Relaxed surfaces of PbPo (Fm-3m)

Miller indices refer to the conventional cell with roughly a = 6.6 Å. A slab's termination, or an adsorbate's site, needn't be the most stable one. Unless it was free, the lattice is the bulk crystal's, which may come from another functional.

A (100) slab (5 Pb and 5 Po atoms), relaxed in r2SCAN+rVV10:
10
Lattice="4.6793 0 0 0 4.6793 0 0 0 27.655" pbc="T T F"
Po 2.34 2.34 7.176
Pb 0 0 7.408
Pb 2.34 2.34 10.387
Po 0 0 10.534
Pb 0 0 13.828
Po 2.34 2.34 13.828
Po 0 0 17.121
Pb 2.34 2.34 17.268
Pb 0 0 20.247
Po 2.34 2.34 20.479

A (110) slab (14 Pb and 14 Po atoms), relaxed in r2SCAN+rVV10:
28
Lattice="6.6175 0 0 0 9.3586 0 0 0 30.7975" pbc="T T F"
Po 3.309 9.31 7.176
Pb 0 0.029 7.596
Po 0 6.877 9.446
Pb 3.309 2.031 9.519
Po 0 2.394 9.564
Pb 3.309 7.285 9.573
Pb 0 9.247 11.66
Po 3.309 4.631 11.841
Po 3.309 0.012 11.942
Pb 0 4.807 12.059
Po 0 2.279 14.151
Pb 3.309 6.816 14.167
Pb 3.309 2.508 14.317
Po 0 7.073 14.29
Pb 0 4.511 16.481
Po 3.309 9.305 16.507
Pb 0 0.203 16.631
Po 3.309 4.74 16.647
Pb 3.309 2.211 18.739
Po 0 7.007 18.856
Po 0 2.388 18.957
Pb 3.309 7.131 19.137
Po 3.309 4.625 21.234
Pb 0 9.093 21.225
Pb 0 4.988 21.279
Po 3.309 0.142 21.352
Pb 3.309 6.99 23.202
Po 0 7.067 23.621

A (210) slab (11 Pb and 11 Po atoms), relaxed in r2SCAN+rVV10:
22
Lattice="6.6175 0 0 -3.3088 7.3986 0 0 0 29.2172" pbc="T T F"
Po 0 7.334 7.168
Pb 0 0.078 7.552
Po 0 2.978 8.618
Pb 3.309 2.643 8.729
Pb 0 6.029 10.026
Po 3.309 5.874 10.197
Pb 0 1.498 11.534
Po 3.309 1.504 11.665
Po 0 4.458 13.096
Pb 3.309 4.443 13.295
Po 0 0 14.609
Pb 3.309 0 14.609
Pb 0 2.955 15.922
Po 3.309 2.941 16.121
Po 0 5.895 17.553
Pb 3.309 5.901 17.683
Po 0 1.524 19.02
Pb 3.309 1.37 19.191
Pb 0 4.756 20.488
Po 3.309 4.42 20.6
Pb 3.309 7.32 21.665
Po 3.309 0.065 22.05

A (211) slab (24 Pb and 24 Po atoms), relaxed in r2SCAN+rVV10:
48
Lattice="9.3586 0 0 0 11.4619 0 0 0 30.6295" pbc="T T F"
Po 4.679 1.802 7.231
Pb 0 7.796 7.608
Po 2.396 9.492 8.508
Po 6.963 9.492 8.508
Pb 2.644 3.641 8.692
Pb 6.714 3.641 8.692
Po 4.679 5.743 9.808
Pb 4.679 0.135 9.875
Po 0 5.692 9.908
Pb 0 11.153 9.854
Pb 2.237 7.7 11.147
Pb 7.122 7.7 11.147
Po 2.295 1.905 11.272
Po 7.064 1.905 11.272
Pb 4.679 3.83 12.474
Po 4.679 9.508 12.601
Po 0 9.611 12.595
Pb 0 3.876 12.732
Po 2.377 5.746 13.959
Po 6.982 5.746 13.959
Pb 2.461 11.412 14.044
Pb 6.898 11.412 14.044
Po 0 1.851 15.295
Po 4.679 1.969 15.334
Pb 0 7.536 15.348
Pb 4.679 7.747 15.282
Pb 2.218 3.87 16.585
Pb 7.14 3.87 16.585
Po 2.302 9.536 16.67
Po 7.056 9.536 16.67
Pb 4.679 11.406 17.897
Po 4.679 5.671 18.034
Po 0 5.774 18.028
Pb 0 11.452 18.156
Po 2.384 1.915 19.358
Po 6.974 1.915 19.358
Pb 2.443 7.582 19.482
Pb 6.916 7.582 19.482
Po 4.679 9.591 20.721
Pb 0 3.686 20.754
Pb 4.679 4.129 20.776
Po 0 9.539 20.821
Pb 2.035 0.179 21.938
Pb 7.324 0.179 21.938
Po 2.283 5.79 22.121
Po 7.075 5.79 22.121
Pb 4.679 7.486 23.022
Po 0 2.019 23.398

A (311) slab (16 Pb and 16 Po atoms), relaxed in r2SCAN+rVV10:
32
Lattice="8.1048 0 0 2.7016 8.9602 0 0 0 30.382" pbc="T T F"
Po 8.08 4.987 7.192
Pb 1.304 2.441 8.345
Pb 2.52 6.299 8.432
Po 5.392 8.218 9.075
Po 4.05 3.67 9.179
Pb 6.77 5.499 9.97
Pb 5.194 0.704 10.351
Po 8.063 2.485 11.172
Po 9.466 6.928 11.268
Pb 4.126 8.627 11.964
Pb 2.703 3.995 12.227
Po 5.41 5.722 13.142
Po 4.117 1.205 13.223
Pb 6.835 3.002 14.153
Pb 8.062 7.206 14.389
Po 8.063 0.038 15.127
Po 1.392 4.442 15.255
Pb 4.095 6.234 15.993
Pb 2.62 1.478 16.229
Po 5.339 3.275 17.159
Po 6.747 7.718 17.24
Pb 6.752 0.485 18.156
Pb 8.031 4.813 18.418
Po 2.691 6.512 19.114
Po 1.393 1.995 19.21
Pb 4.262 3.776 20.031
Pb 5.388 7.941 20.412
Po 5.406 0.81 21.203
Po 6.765 5.223 21.307
Pb 8.151 2.039 22.037
Pb 9.637 7.141 21.95
Po 4.077 8.453 23.19

A (111) slab (8 Pb and 8 Po atoms), relaxed in r2SCAN+rVV10 with the first 6 atoms held:
16
Lattice="4.6793 0 0 0 8.1048 0 0 0 29.7025" pbc="T T F"
Po 0 0 12.941
Po 2.34 4.052 12.941
Pb 2.34 1.351 14.851
Pb 0 5.403 14.851
Po 0 2.702 16.762
Po 2.34 6.754 16.762
Pb 0 8.005 7.662
Po 2.34 1.441 9.053
Po 0 5.309 9.056
Pb 2.34 6.683 10.798
Pb 0 2.669 11.236
Pb 2.34 4.085 18.466
Pb 0 0.071 18.905
Po 2.34 1.445 20.647
Po 0 5.313 20.649
Pb 2.34 6.854 22.041

A (331) slab (20 Pb and 20 Po atoms), relaxed in r2SCAN+rVV10:
40
Lattice="9.3586 0 0 2.3396 10.1983 0 0 0 29.6016" pbc="T T F"
Pb 2.336 9.943 7.573
Po 2.353 6.927 7.915
Po 6.992 7.035 7.934
Pb 7.019 4.147 8.883
Pb 2.328 3.869 9.087
Po 2.439 0.547 9.336
Po 6.923 0.551 9.324
Pb 9.292 7.577 10.001
Pb 4.729 7.471 10.082
Po 4.7 4.235 11.059
Po 9.322 4.288 11.064
Pb 9.325 0.98 11.405
Pb 4.698 0.837 11.798
Po 7.028 7.975 12.542
Po 2.324 8.075 12.518
Pb 2.327 5.062 13.404
Pb 7.038 4.899 13.606
Po 7.064 1.601 13.948
Po 2.302 1.66 13.911
Pb 9.407 8.53 14.848
Pb 4.631 8.646 14.753
Po 9.396 5.318 15.691
Po 4.635 5.376 15.654
Pb 4.66 2.079 15.996
Pb 9.372 1.916 16.197
Po 2.355 9.101 17.084
Po 7.01 9.201 17.059
Pb 7 6.141 17.804
Pb 2.374 5.998 18.197
Po 2.377 2.69 18.538
Po 6.998 2.743 18.542
Pb 9.309 9.705 19.52
Pb 4.746 9.599 19.6
Po 4.775 6.427 20.277
Po 9.26 6.431 20.266
Pb 9.37 3.109 20.515
Pb 4.679 2.831 20.719
Po 9.345 0.051 21.686
Po 7.046 10.141 21.667
Pb 2.343 7.233 22.028
